Relaxed crystal structures

TlInS2 (P63/mmc), relaxed in PBE:
{"group": "P6_3/mmc", "cell": {"a": 3.908, "c": 15.013}, "sites": [["Tl", "2c", "1/3", "2/3", 0.25], ["In", "2a", 0, 0, 0], ["S", "4f", "1/3", "2/3", 0.5963]]}

TlLuS2 (R-3m), relaxed in PBE:
{"group": "R-3m", "cell": {"a": 3.953, "c": 22.621}, "sites": [["Tl", "3a", 0, 0, 0], ["Lu", "3b", 0, 0, 0.5], ["S", "6c", 0, 0, 0.2313]]}

TlAlSe2 (C2/c), relaxed in PBE:
{"group": "C2/c", "cell": {"a": 10.365, "b": 9.144, "c": 6.255, "beta": 125.44}, "sites": [["Tl", "4e", 0, 0.4115, 0.25], ["Al", "4e", 0, 0.9945, 0.25], ["Se", "8f", 0.1558, 0.1426, 0.1556]]}

Tl2ZrS3 (P21/m), relaxed in PBE:
{"group": "P2_1/m", "cell": {"a": 7.983, "b": 3.818, "c": 10.664, "beta": 97.14}, "sites": [["Tl", "2e", 0.5606, 0.75, 0.1595], ["Tl", "2e", 0.2426, 0.75, 0.4843], ["Zr", "2e", 0.0857, 0.25, 0.1601], ["S", "2e", 0.8132, 0.25, 0.9832], ["S", "2e", 0.3591, 0.25, 0.3], ["S", "2e", 0.953, 0.75, 0.2772]]}
